Relaxed structures from a DFT study of Si on In's site in free-standing monolayer InSe

They can include metastable forms and reference structures, such as a clean host or a free molecule. Learned potentials proposed many of the starting structures, and made any amorphous part.

A slab (In71Se72Si, charge +2, net moment 1 μB), relaxed in r2SCAN+rVV10:
144
Lattice="24.0428 0 0 -12.0214 20.8217 0 0 0 21" pbc="T T F"
Se 4.028 2.326 7.788
Se 20.011 2.325 7.787
Se -2.006 5.792 7.828
Se 2.005 5.793 7.827
Se -8.01 16.19 7.827
Se 8.005 16.189 7.823
Se 12.02 16.166 7.782
Se -6.001 19.662 7.822
Se 6.001 19.66 7.824
Se -0.001 2.265 7.927
Se 8.013 2.306 7.868
Se 12.021 2.302 7.881
Se 16.028 2.306 7.869
Se 6.004 5.787 7.867
Se 10.01 5.779 7.914
Se 14.034 5.779 7.913
Se 18.038 5.787 7.867
Se -4.013 9.25 7.872
Se 0 9.248 7.879
Se 4.011 9.25 7.87
Se 8.005 9.259 7.879
Se 12.022 9.265 7.909
Se 16.036 9.259 7.876
Se -6.019 12.722 7.872
Se -2.01 12.72 7.914
Se 2.01 12.719 7.908
Se 6.016 12.723 7.869
Se 10.012 12.727 7.866
Se 14.03 12.727 7.864
Se -4.013 16.197 7.88
Se -0.001 16.202 7.907
Se 4.009 16.196 7.873
Se -10.06 19.69 7.932
Se -2.005 19.67 7.868
Se 2.004 19.669 7.867
Se 10.06 19.69 7.93
In 4.039 0.027 9.069
In 20.003 0.026 9.069
In 2.042 3.482 9.07
In 6.007 3.468 9.125
In 18.034 3.469 9.126
In 21.997 3.481 9.069
In -3.999 6.936 9.142
In 0 6.92 9.122
In 3.998 6.938 9.141
In 7.992 6.95 9.149
In 12.023 6.943 9.149
In -2.011 10.387 9.149
In 2.011 10.389 9.149
In 10 10.425 9.149
In -8.017 13.891 9.14
In -4.031 13.885 9.148
In 0.002 13.883 9.149
In 4.029 13.886 9.147
In 8.013 13.892 9.139
In 12.022 13.884 9.124
In 10.026 17.309 9.066
In 14.01 17.309 9.07
In -6.03 17.363 9.12
In -2.018 17.369 9.148
In 2.018 17.368 9.148
In 6.023 17.359 9.119
In -4.015 20.813 9.14
In 4.014 20.813 9.14
In 10.014 3.446 9.15
In 14.027 3.447 9.15
In 16.051 6.951 9.151
In -6.007 10.413 9.158
In 6.003 10.416 9.156
In 14.044 10.426 9.15
In 0 20.81 9.157
In -0.001 0.002 9.257
In 4.035 0.073 11.842
In 20.009 0.071 11.843
In 2.077 3.453 11.845
In 21.962 3.452 11.843
In 10.067 17.292 11.84
In 13.97 17.294 11.842
Si -0.001 0.002 11.904
In 10.013 3.443 11.939
In 14.029 3.444 11.94
In 6.012 3.473 11.918
In 18.029 3.472 11.919
In -3.988 6.917 11.932
In 0 6.904 11.907
In 3.987 6.919 11.931
In 12.023 6.943 11.945
In 7.989 6.951 11.939
In 16.054 6.951 11.939
In -6.005 10.414 11.943
In -2.01 10.381 11.938
In 2.009 10.383 11.936
In 6.001 10.417 11.941
In 9.999 10.429 11.938
In 14.045 10.429 11.938
In -8.027 13.908 11.929
In -4.036 13.89 11.938
In 0.002 13.883 11.943
In 4.033 13.89 11.935
In 8.023 13.91 11.929
In 12.022 13.879 11.917
In -6.045 17.37 11.904
In -2.023 17.371 11.936
In 2.024 17.369 11.935
In 6.038 17.367 11.904
In -4.035 20.813 11.93
In 0.001 20.809 11.942
In 4.035 20.813 11.93
Se -10.219 19.782 12.947
Se 10.219 19.78 12.948
Se -0.002 2.081 12.952
Se 4.004 2.312 13.214
Se 7.996 2.304 13.204
Se 12.021 2.303 13.213
Se 16.045 2.304 13.205
Se 20.036 2.311 13.215
Se -1.976 5.71 13.192
Se 1.977 5.712 13.193
Se 5.996 5.774 13.206
Se 10.007 5.778 13.176
Se 14.037 5.777 13.178
Se 18.046 5.773 13.208
Se -4.005 9.23 13.215
Se 0 9.215 13.19
Se 4.004 9.231 13.214
Se 8.007 9.26 13.213
Se 12.022 9.269 13.181
Se 16.034 9.259 13.218
Se -6.032 12.739 13.213
Se -2.014 12.718 13.173
Se 2.015 12.717 13.177
Se 6.029 12.741 13.213
Se 10.019 12.744 13.205
Se 14.022 12.743 13.208
Se -4.042 16.215 13.186
Se 0 16.208 13.179
Se 4.038 16.212 13.191
Se 12.018 16.198 13.214
Se -8.065 16.254 13.19
Se 8.061 16.254 13.191
Se -6.086 19.676 13.194
Se -2.026 19.674 13.216
Se 2.026 19.672 13.216
Se 6.085 19.674 13.192

A slab (In71Se72Si, charge +1), relaxed in r2SCAN+rVV10:
144
Lattice="24.0428 0 0 -12.0214 20.8217 0 0 0 21" pbc="T T F"
Se 4.035 2.33 7.785
Se 20.009 2.33 7.784
Se -2.005 5.8 7.826
Se 2.007 5.802 7.824
Se -8.001 16.186 7.826
Se 8.001 16.185 7.825
Se 12.022 16.163 7.785
Se -5.993 19.659 7.822
Se 5.996 19.658 7.826
Se 0.001 2.269 7.925
Se 8.025 2.313 7.865
Se 12.023 2.313 7.872
Se 16.021 2.313 7.867
Se 6.015 5.793 7.866
Se 10.02 5.785 7.874
Se 14.025 5.785 7.874
Se 18.03 5.793 7.867
Se -4.008 9.258 7.871
Se 0.001 9.261 7.859
Se 4.01 9.258 7.871
Se 8.014 9.256 7.872
Se 12.023 9.254 7.874
Se 16.031 9.256 7.872
Se -6.009 12.722 7.871
Se -2.002 12.725 7.866
Se 2.003 12.725 7.866
Se 6.01 12.723 7.871
Se 10.013 12.718 7.867
Se 14.032 12.718 7.866
Se -4.001 16.192 7.859
Se 0.001 16.194 7.866
Se 4.002 16.192 7.859
Se -10.057 19.689 7.927
Se -1.999 19.666 7.871
Se 2.002 19.666 7.871
Se 10.061 19.69 7.933
In 4.047 0.028 9.06
In 8.018 -0.002 9.134
In 19.998 0.03 9.063
In 2.048 3.49 9.061
In 6.02 3.476 9.12
In 10.025 3.474 9.149
In 14.02 3.474 9.149
In 18.025 3.476 9.122
In 21.996 3.488 9.063
In -4.006 6.945 9.137
In 0.001 6.945 9.114
In 4.008 6.945 9.136
In 8.021 6.945 9.149
In 16.024 6.945 9.15
In -2.002 10.415 9.143
In 2.003 10.415 9.142
In 10.018 10.404 9.149
In 14.027 10.405 9.149
In -8.01 13.881 9.136
In -4.003 13.881 9.142
In 0.001 13.882 9.144
In 4.004 13.88 9.142
In 8.012 13.881 9.137
In 12.023 13.871 9.123
In -2 17.349 9.142
In 2.001 17.349 9.142
In 6.007 17.349 9.116
In 10.024 17.304 9.062
In 14.018 17.305 9.063
In -6.007 17.351 9.114
In 4.005 20.82 9.136
In 12.023 0.003 9.151
In 12.023 6.941 9.152
In -6.011 10.411 9.152
In 6.014 10.411 9.151
In 0.004 0.005 9.252
In 4.044 0.076 11.832
In 20.004 0.077 11.835
In 2.085 3.461 11.834
In 21.96 3.458 11.835
In 10.067 17.287 11.834
In 13.974 17.289 11.835
Si -0.001 -0.002 11.897
In 7.998 -0.002 11.924
In 12.023 0.001 11.938
In 16.048 -0.002 11.926
In 6.027 3.48 11.911
In 10.024 3.472 11.934
In 14.021 3.472 11.935
In 18.019 3.48 11.914
In -3.995 6.927 11.927
In 0.001 6.926 11.899
In 3.997 6.927 11.925
In 8.019 6.946 11.934
In 12.022 6.941 11.939
In 16.026 6.946 11.935
In -6.01 10.412 11.938
In -2 10.409 11.928
In 2.002 10.409 11.927
In 6.012 10.412 11.938
In 10.017 10.407 11.935
In 14.028 10.407 11.935
In -8.021 13.899 11.926
In -4.007 13.885 11.927
In 0.001 13.882 11.93
In 4.008 13.884 11.927
In 8.022 13.899 11.927
In 12.023 13.866 11.914
In -6.022 17.36 11.898
In -2.006 17.351 11.927
In 2.007 17.351 11.927
In 6.023 17.359 11.9
Se 0.001 2.083 12.935
Se -10.215 19.783 12.935
Se 10.217 19.78 12.938
Se 4.011 2.315 13.202
Se 8.007 2.311 13.198
Se 12.022 2.312 13.215
Se 16.037 2.311 13.199
Se 20.034 2.315 13.206
Se -1.976 5.718 13.178
Se 1.978 5.719 13.179
Se 6.005 5.779 13.198
Se 10.016 5.783 13.212
Se 14.029 5.783 13.213
Se 18.039 5.78 13.199
Se -3.998 9.239 13.203
Se 0.001 9.227 13.192
Se 4 9.239 13.202
Se 8.014 9.256 13.215
Se 12.022 9.258 13.213
Se 16.031 9.256 13.216
Se -6.02 12.74 13.202
Se -2.005 12.723 13.205
Se 2.007 12.723 13.205
Se 6.021 12.74 13.202
Se 10.02 12.733 13.199
Se 14.025 12.733 13.2
Se -4.03 16.209 13.192
Se 0 16.198 13.205
Se 4.03 16.208 13.193
Se 12.021 16.193 13.205
Se -8.057 16.253 13.177
Se 8.058 16.252 13.18
Se -6.079 19.674 13.18
Se -2.02 19.667 13.201
Se 2.022 19.666 13.202
Se 6.082 19.674 13.18

A slab (In71Se72Si, net moment 1 μB), relaxed in r2SCAN+rVV10:
144
Lattice="24.0428 0 0 -12.0214 20.8217 0 0 0 21" pbc="T T F"
Se 4.04 2.333 7.786
Se 20.01 2.334 7.782
Se -2.002 5.804 7.827
Se 2.008 5.804 7.829
Se -7.996 16.186 7.828
Se 8.002 16.185 7.824
Se 12.026 16.162 7.783
Se -5.992 19.659 7.829
Se 5.996 19.659 7.824
Se 0.003 2.27 7.936
Se 8.027 2.313 7.87
Se 12.023 2.314 7.872
Se 16.021 2.314 7.866
Se 6.017 5.795 7.87
Se 10.021 5.786 7.877
Se 14.026 5.787 7.875
Se 18.031 5.796 7.867
Se -4.005 9.26 7.874
Se 0.003 9.264 7.862
Se 4.011 9.258 7.875
Se 8.016 9.256 7.872
Se 12.024 9.254 7.875
Se 16.033 9.257 7.872
Se -6.005 12.723 7.874
Se -2 12.727 7.868
Se 2.004 12.727 7.867
Se 6.011 12.722 7.873
Se 10.014 12.717 7.866
Se 14.035 12.717 7.867
Se -3.998 16.192 7.862
Se 0.002 16.194 7.867
Se 4.003 16.192 7.86
Se -10.055 19.689 7.936
Se -1.998 19.666 7.875
Se 2.002 19.666 7.872
Se 10.061 19.69 7.932
In 4.048 0.032 9.068
In 8.018 -0.002 9.142
In 16.03 -0.002 9.137
In 20 0.033 9.061
In 2.052 3.49 9.068
In 6.021 3.477 9.124
In 14.021 3.474 9.149
In 18.027 3.477 9.12
In 21.996 3.49 9.068
In -4.002 6.945 9.139
In 0.003 6.947 9.118
In 4.007 6.945 9.141
In 16.026 6.947 9.149
In -1.999 10.417 9.145
In 2.005 10.417 9.145
In 10.019 10.406 9.149
In 14.029 10.406 9.15
In -8.008 13.883 9.139
In -4 13.882 9.145
In 0.003 13.883 9.146
In 4.006 13.882 9.143
In 8.013 13.883 9.137
In 12.024 13.873 9.12
In 10.028 17.305 9.062
In 14.021 17.304 9.068
In -6.005 17.351 9.118
In -1.998 17.35 9.145
In 2.003 17.35 9.142
In 6.011 17.351 9.114
In 12.024 0.004 9.153
In 10.027 3.474 9.151
In 8.022 6.947 9.151
In 12.024 6.942 9.154
In -6.01 10.411 9.154
In 6.016 10.411 9.154
In 0.002 0.001 9.264
In 4.044 0.068 11.843
In 20.004 0.068 11.837
In 2.08 3.468 11.843
In 21.968 3.468 11.843
In 10.061 17.291 11.837
In 13.988 17.291 11.843
Si 0.002 0.001 11.913
In 12.024 0.002 11.942
In 6.027 3.48 11.917
In 10.026 3.473 11.938
In 14.023 3.473 11.936
In 18.022 3.48 11.912
In -3.992 6.93 11.931
In 0.003 6.93 11.904
In 3.996 6.93 11.934
In 8.02 6.947 11.938
In 12.024 6.942 11.942
In 16.028 6.946 11.936
In -6.007 10.413 11.942
In -1.998 10.412 11.932
In 2.004 10.412 11.931
In 6.013 10.413 11.942
In 10.019 10.408 11.936
In 14.029 10.408 11.937
In -8.016 13.9 11.931
In -4.004 13.885 11.932
In 0.003 13.883 11.934
In 4.01 13.886 11.929
In 8.021 13.9 11.929
In 12.024 13.867 11.913
In -6.019 17.36 11.905
In -2.002 17.352 11.932
In 2.009 17.352 11.929
In 6.026 17.36 11.901
In -4.022 20.818 11.934
In 4.027 20.818 11.929
Se 0.002 2.093 12.944
Se -10.208 19.778 12.944
Se 10.211 19.777 12.941
Se 4.011 2.316 13.204
Se 8.011 2.312 13.202
Se 12.025 2.314 13.218
Se 16.039 2.312 13.198
Se 20.037 2.315 13.199
Se -1.975 5.729 13.188
Se 1.979 5.728 13.189
Se 6.007 5.782 13.203
Se 10.018 5.784 13.216
Se 14.03 5.784 13.215
Se 18.041 5.781 13.199
Se -3.996 9.243 13.206
Se 0.003 9.232 13.197
Se 4.002 9.244 13.207
Se 8.016 9.257 13.218
Se 12.024 9.259 13.215
Se 16.032 9.256 13.217
Se -6.015 12.739 13.207
Se -2.002 12.725 13.209
Se 2.009 12.726 13.208
Se 6.021 12.74 13.205
Se 10.021 12.734 13.199
Se 14.026 12.733 13.2
Se -8.048 16.247 13.188
Se -4.025 16.209 13.197
Se 0.004 16.199 13.208
Se 4.032 16.209 13.193
Se 8.054 16.248 13.185
Se 12.023 16.195 13.199
Se -6.072 19.672 13.19
Se -2.015 19.666 13.207
Se 2.022 19.666 13.205
Se 6.077 19.673 13.184

A slab (In71Se72Si, net moment 1 μB), relaxed in r2SCAN+rVV10:
144
Lattice="24.0428 0 0 -12.0214 20.8217 0 0 0 21" pbc="T T F"
Se -0.037 2.367 7.723
Se -9.99 19.61 7.723
Se 4.021 2.321 7.761
Se -2.021 5.817 7.84
Se 2.016 5.834 7.795
Se -7.995 16.163 7.839
Se -5.96 19.649 7.797
Se 8.033 2.313 7.851
Se 12.033 2.312 7.899
Se 16.028 2.309 7.916
Se 20.006 2.299 7.87
Se 6.02 5.8 7.851
Se 10.026 5.788 7.891
Se 14.027 5.781 7.913
Se 18.026 5.784 7.905
Se -4.014 9.262 7.895
Se 0.003 9.279 7.865
Se 4.024 9.283 7.881
Se 8.019 9.265 7.897
Se 12.02 9.256 7.913
Se 16.027 9.253 7.91
Se -6.007 12.715 7.896
Se -1.993 12.73 7.888
Se 2.021 12.742 7.898
Se 10.014 12.726 7.914
Se 14.022 12.718 7.901
Se 6.033 12.754 7.923
Se -3.982 16.184 7.864
Se 0.025 16.2 7.9
Se 4.035 16.211 7.925
Se 8.052 16.239 7.939
Se 11.994 16.177 7.872
Se -1.969 19.664 7.882
Se 2.041 19.669 7.923
Se 6.069 19.676 7.944
Se 10.198 19.77 8.055
In 1.98 3.472 8.986
In -8.023 20.801 8.987
In -1.999 3.477 9.052
In 6.002 3.465 9.084
In 0.008 6.946 9.101
In 4.007 6.95 9.121
In -10.009 17.355 9.052
In -6.001 17.353 9.101
In -3.998 20.817 9.122
In 12.042 0 9.178
In 16.069 0.002 9.202
In 20.115 0.015 9.197
In 10.018 3.469 9.155
In 14.026 3.468 9.188
In 18.035 3.469 9.177
In -4.005 6.946 9.162
In 8.013 6.942 9.155
In 12.021 6.94 9.182
In 16.028 6.941 9.186
In -6.01 10.411 9.183
In -2 10.415 9.158
In 2.009 10.419 9.154
In 6.021 10.427 9.176
In 10.015 10.413 9.187
In 14.025 10.411 9.186
In -8.01 13.88 9.16
In -4 13.883 9.158
In 0.009 13.885 9.171
In 4.018 13.894 9.192
In 8.036 13.916 9.2
In 12.023 13.883 9.174
In -1.993 17.351 9.156
In 2.021 17.354 9.193
In 6.035 17.364 9.212
In 10.068 17.413 9.195
In 0.303 0.177 9.27
In 3.948 0.027 11.763
In 1.994 3.4 11.763
In 21.997 3.42 11.836
In 13.964 17.343 11.835
In 5.998 3.463 11.87
In 10.005 3.463 11.94
In 0.005 6.915 11.885
In 3.981 6.905 11.908
In 8.003 6.934 11.939
In 20.047 6.916 11.949
In -2.002 10.403 11.942
In 1.999 10.4 11.939
In -4.012 13.886 11.943
In 16.012 13.903 11.946
In -6.029 17.366 11.886
In -2.015 17.351 11.94
In -4.048 20.815 11.909
Si 11.925 20.762 11.943
In 20.05 0.014 11.979
In 14.018 3.465 11.973
In 18.022 3.469 11.963
In 12.015 6.937 11.967
In 16.027 6.941 11.971
In -6.011 10.41 11.968
In 6.003 10.403 11.961
In 10.01 10.409 11.972
In 14.025 10.411 11.971
In -0.002 13.879 11.956
In 4.005 13.882 11.976
In 8.019 13.9 11.987
In 12.016 13.873 11.96
In 2.004 17.349 11.977
In 6.018 17.354 11.997
In 10.032 17.359 11.977
In -0.009 20.817 11.963
In 4.025 20.816 11.989
Se -0.01 2.071 12.992
Se -10.226 19.78 12.993
Se 3.968 2.291 13.104
Se 1.972 5.685 13.137
Se -6.108 19.684 13.138
Se 7.977 2.308 13.182
Se 12.002 2.312 13.234
Se 20.048 2.334 13.236
Se -1.967 5.705 13.165
Se 5.988 5.754 13.18
Se 10.001 5.774 13.223
Se 14.021 5.782 13.244
Se 18.039 5.782 13.237
Se -3.996 9.235 13.223
Se -0.001 9.214 13.196
Se 3.991 9.215 13.204
Se 8.004 9.238 13.234
Se 12.018 9.252 13.242
Se 16.029 9.255 13.247
Se -6.022 12.743 13.221
Se -2.012 12.718 13.221
Se 1.996 12.708 13.231
Se 6.012 12.72 13.243
Se 14.027 12.731 13.237
Se -4.042 16.212 13.197
Se -0.017 16.195 13.231
Se 12.045 16.197 13.229
Se -8.064 16.264 13.165
Se -2.044 19.669 13.206
Se 2.001 19.667 13.246
Se 10.116 19.723 13.245
Se 16.027 2.316 13.253
Se 10.02 12.723 13.252
Se 4.007 16.193 13.262
Se 8.035 16.219 13.277
Se 6.044 19.67 13.275

A slab (In71Se72Si, net moment 1 μB), relaxed in r2SCAN+rVV10:
144
Lattice="24.0428 0 0 -12.0214 20.8217 0 0 0 21" pbc="T T F"
Se 4.036 2.331 7.788
Se 20.008 2.331 7.785
Se -2.005 5.801 7.831
Se 2.007 5.803 7.828
Se -8 16.187 7.83
Se 7.999 16.186 7.825
Se 12.022 16.162 7.785
Se -5.992 19.658 7.827
Se 5.995 19.657 7.827
Se 0.001 2.27 7.932
Se 8.026 2.313 7.867
Se 12.022 2.312 7.872
Se 16.019 2.313 7.867
Se 6.016 5.794 7.866
Se 10.02 5.785 7.874
Se 14.025 5.785 7.874
Se 18.029 5.794 7.867
Se -4.008 9.259 7.874
Se 0 9.262 7.863
Se 4.009 9.259 7.873
Se 8.014 9.255 7.871
Se 12.023 9.253 7.873
Se 16.031 9.256 7.872
Se -6.007 12.723 7.873
Se -2.002 12.726 7.87
Se 2.002 12.725 7.868
Se 6.009 12.723 7.872
Se 10.013 12.717 7.866
Se 14.033 12.717 7.866
Se -4 16.191 7.863
Se 0 16.193 7.869
Se 4 16.191 7.862
Se -10.056 19.689 7.937
Se -1.999 19.665 7.874
Se 2 19.665 7.872
Se 10.06 19.69 7.939
In 4.047 0.029 9.068
In 19.997 0.031 9.067
In 2.049 3.489 9.069
In 6.019 3.476 9.121
In 10.025 3.473 9.149
In 14.02 3.473 9.148
In 18.026 3.476 9.12
In 21.995 3.487 9.068
In -4.006 6.945 9.139
In 0.001 6.944 9.118
In 4.007 6.945 9.138
In 8.02 6.946 9.148
In 16.024 6.945 9.148
In -2.002 10.415 9.146
In 2.003 10.415 9.145
In 10.018 10.405 9.147
In 14.027 10.405 9.148
In -8.01 13.882 9.139
In -4.003 13.881 9.146
In 0.001 13.882 9.148
In 4.004 13.88 9.144
In 8.012 13.883 9.137
In 12.023 13.873 9.12
In -2 17.349 9.146
In 2.001 17.349 9.145
In 6.008 17.349 9.117
In 10.025 17.303 9.066
In 14.016 17.305 9.07
In -6.007 17.351 9.119
In -4.005 20.819 9.139
In 4.006 20.819 9.138
In 12.023 0.003 9.153
In 12.023 6.941 9.152
In -6.012 10.411 9.153
In 6.014 10.411 9.151
In 0.003 0.005 9.264
In 4.046 0.067 11.843
In 20.002 0.066 11.842
In 2.077 3.467 11.845
In 21.968 3.463 11.844
In 10.058 17.29 11.841
In 13.983 17.293 11.845
Si 0.003 0.003 11.913
In 12.023 -0.001 11.941
In 6.026 3.48 11.913
In 10.024 3.472 11.936
In 14.021 3.472 11.935
In 18.02 3.479 11.913
In -3.994 6.929 11.931
In 0.001 6.927 11.905
In 3.996 6.93 11.93
In 8.019 6.945 11.935
In 12.022 6.941 11.94
In 16.026 6.945 11.935
In -6.009 10.412 11.942
In -2.001 10.41 11.933
In 2.002 10.409 11.932
In 6.011 10.413 11.94
In 10.017 10.407 11.934
In 14.027 10.407 11.935
In -8.018 13.898 11.931
In -4.007 13.884 11.933
In 0.001 13.881 11.936
In 4.008 13.883 11.931
In 8.019 13.899 11.929
In 12.023 13.867 11.913
In -6.022 17.359 11.905
In -2.005 17.351 11.932
In 2.006 17.351 11.931
In 6.023 17.358 11.904
In -4.022 20.817 11.931
In 4.025 20.817 11.93
Se 0.001 2.092 12.948
Se -10.208 19.779 12.945
Se 10.212 19.777 12.941
Se 4.01 2.316 13.201
Se 8.009 2.311 13.2
Se 12.023 2.313 13.215
Se 16.037 2.311 13.198
Se 20.035 2.314 13.202
Se -1.977 5.726 13.186
Se 1.979 5.729 13.188
Se 6.007 5.781 13.2
Se 10.016 5.783 13.213
Se 14.028 5.783 13.214
Se 18.038 5.78 13.2
Se -3.999 9.242 13.207
Se 0.001 9.23 13.197
Se 4.001 9.243 13.206
Se 8.014 9.256 13.214
Se 12.022 9.258 13.213
Se 16.03 9.256 13.215
Se -6.018 12.738 13.207
Se -2.005 12.724 13.21
Se 2.007 12.723 13.209
Se 6.019 12.738 13.205
Se 10.02 12.733 13.197
Se 14.025 12.732 13.2
Se -8.051 16.246 13.187
Se -4.028 16.207 13.197
Se 0.001 16.198 13.209
Se 4.029 16.207 13.195
Se 8.051 16.246 13.188
Se 12.021 16.194 13.202
Se -6.07 19.671 13.191
Se -2.017 19.666 13.206
Se 2.02 19.665 13.206
Se 6.074 19.67 13.187

A slab (In71Se72Si, charge +1), relaxed in HSE06:
144
Lattice="24.2335 0 0 -12.1167 20.9868 0 0 0 21" pbc="T T F"
Se 4.067 2.348 7.801
Se 20.166 2.348 7.797
Se -2.022 5.846 7.841
Se 2.022 5.846 7.842
Se -8.067 16.314 7.844
Se 8.064 16.312 7.841
Se 12.117 16.29 7.799
Se -6.044 19.815 7.842
Se 6.043 19.814 7.841
Se -0.001 2.291 7.934
Se 8.087 2.331 7.882
Se 12.116 2.33 7.887
Se 16.146 2.331 7.881
Se 6.062 5.839 7.882
Se 10.098 5.83 7.889
Se 14.135 5.83 7.888
Se 18.171 5.839 7.881
Se -4.041 9.33 7.889
Se -0.001 9.334 7.878
Se 4.04 9.33 7.889
Se 8.076 9.328 7.887
Se 12.117 9.326 7.889
Se 16.157 9.328 7.888
Se -6.058 12.823 7.89
Se -2.019 12.826 7.886
Se 2.018 12.826 7.885
Se 6.057 12.823 7.889
Se 10.092 12.817 7.881
Se 14.142 12.817 7.882
Se -4.035 16.32 7.879
Se -0.001 16.322 7.886
Se 4.033 16.32 7.877
Se -10.135 19.842 7.936
Se -2.017 19.821 7.89
Se 2.016 19.821 7.888
Se 10.133 19.842 7.935
In 4.074 0.029 9.055
In 8.08 -0.001 9.132
In 12.117 0.003 9.147
In 16.153 -0.002 9.13
In 20.157 0.03 9.053
In 2.063 3.515 9.055
In 6.069 3.504 9.115
In 10.104 3.501 9.143
In 14.129 3.501 9.142
In 18.165 3.504 9.114
In 22.169 3.515 9.054
In -4.039 6.999 9.131
In -0.001 6.999 9.11
In 4.039 6.999 9.132
In 8.084 7 9.143
In 12.117 6.996 9.146
In 16.149 7 9.142
In -2.019 10.497 9.14
In 2.018 10.497 9.14
In 6.06 10.492 9.146
In 10.097 10.486 9.142
In 14.137 10.486 9.143
In 18.173 10.492 9.147
In -8.076 13.99 9.132
In -4.036 13.99 9.141
In 0 13.991 9.142
In 4.035 13.99 9.139
In 8.075 13.989 9.131
In 12.116 13.979 9.116
In 10.104 17.442 9.054
In 14.127 17.443 9.056
In -6.056 17.488 9.111
In -2.017 17.487 9.14
In 2.016 17.487 9.139
In 6.054 17.487 9.11
In -0.002 0.002 9.219
In 4.067 0.076 11.841
In 20.17 0.076 11.84
In 2.097 3.482 11.842
In 22.138 3.481 11.84
In 10.15 17.428 11.84
In 14.082 17.43 11.843
Si 0 0.001 11.873
In 8.059 -0.001 11.935
In 12.117 0.001 11.947
In 16.175 -0.001 11.934
In 6.074 3.507 11.921
In 10.103 3.498 11.943
In 14.131 3.499 11.942
In 18.161 3.506 11.92
In -4.028 6.98 11.935
In 0 6.978 11.908
In 4.028 6.98 11.935
In 8.082 7 11.943
In 12.117 6.995 11.947
In 16.153 6.999 11.942
In -6.059 10.493 11.948
In -2.017 10.49 11.939
In 2.017 10.49 11.939
In 6.059 10.493 11.947
In 10.096 10.488 11.942
In 14.138 10.488 11.943
In -8.086 14.008 11.936
In -4.041 13.995 11.94
In 0 13.991 11.943
In 4.04 13.995 11.938
In 8.086 14.008 11.935
In 12.117 13.974 11.921
In -6.073 17.498 11.91
In -2.023 17.488 11.939
In 2.023 17.488 11.938
In 6.073 17.497 11.908
Se 0.001 2.085 12.919
Se -10.313 19.946 12.918
Se 10.313 19.944 12.917
Se 4.041 2.333 13.189
Se 8.07 2.329 13.186
Se 12.117 2.331 13.202
Se 16.164 2.329 13.184
Se 20.194 2.332 13.188
Se -1.993 5.759 13.163
Se 1.993 5.76 13.165
Se 6.053 5.824 13.186
Se 10.095 5.828 13.199
Se 14.139 5.828 13.199
Se 18.182 5.823 13.185
Se -4.032 9.31 13.19
Se 0 9.297 13.181
Se 4.032 9.311 13.19
Se 8.077 9.328 13.202
Se 12.117 9.33 13.199
Se 16.157 9.327 13.203
Se -6.07 12.84 13.191
Se -2.023 12.823 13.195
Se 2.023 12.823 13.194
Se 6.07 12.84 13.189
Se 10.099 12.833 13.185
Se 14.134 12.833 13.186
Se -4.065 16.338 13.182
Se 0 16.327 13.194
Se 4.065 16.338 13.18
Se 12.115 16.32 13.19
Se -8.126 16.381 13.165
Se 8.125 16.381 13.164
Se -6.131 19.833 13.167
Se -2.038 19.823 13.19
Se 2.039 19.823 13.189
Se 6.133 19.833 13.163
